Monoclinic RbTlPdF3Br from first principles

RbTlPdF3Br was modelled from Rb2PdF3Br (Amm2; itself a constructed crystal) by replacing 50% of the Rb by Tl in an ordered pattern.

Method
HSE06: hybrid DFT, gave the structure
r2SCAN: meta-GGA DFT, relaxed for itself
r2SCAN+SOC: meta-GGA DFT, relaxed for itself

Computing times, on virtual CPUs of a shared AMD EPYC server
Method | k-points | One run
HSE06 | 7×4×4 | 92 s on 2 CPUs
r2SCAN | 7×4×4 | 55 s on 1 CPU
r2SCAN+SOC | 7×4×4 | 1.9 min on 1 CPU
r2SCAN0 | 4×3×3 | 2.3 min on 1 CPU
One run is the wall time to compute the 7-atom cell from scratch, at fixed geometry with those k-points, plus any analysis of its bands, orbitals and charges, which differs between methods. Semilocal runs correct the energies, forces and stresses of r2SCAN0 for a coarse k-mesh, and a single run's time leaves them out.

The formation energy's elemental references include the Br2 molecule.

Structure
The crystal is monoclinic, Pm (No. 6), with a = 6.590 Å, b = 3.911 Å, c = 6.619 Å, β = 101.0°. Its sites are F 1b (0.961, 1/2, 0.955), 1b (0.910, 1/2, 0.527), 1b (0.538, 1/2, 0.925); Br 1b (0.424, 1/2, 0.442); Tl 1a (0.216, 0, 0.780); Rb 1a (0.791, 0, 0.209); Pd 1b (0.718, 1/2, 0.720). Rb has 6 F at 2.87 to 2.99 Å; Tl has 6 F at 2.91 to 3.07 Å; Pd has 1 Br at 2.40 and 3 F at 1.96 to 2.01 Å.

Stability
At 0 K, HSE06 finds a vibration that is very soft or unstable, though PBEsol in a DFT program finds no imaginary vibration at the zone centre.

Properties
Band gap (eV): HSE06 gives 3.17, r2SCAN gives 1.64, r2SCAN+SOC gives 1.61
Formation energy (eV/atom): HSE06 gives −1.766, r2SCAN gives −1.833, r2SCAN+SOC gives −1.805
Volume per atom (Å³): HSE06 gives 23.92, r2SCAN gives 22.35, r2SCAN+SOC gives 22.35
Harmonic-mean electron mass (m_e): r2SCAN gives 1.400

In HSE06 the gap is nearly direct. r2SCAN0 typically makes a semiconductor's gap 0.7 eV too wide. The hybrid r2SCAN0 in a DFT program disagrees on the band gap, giving 4.02 eV.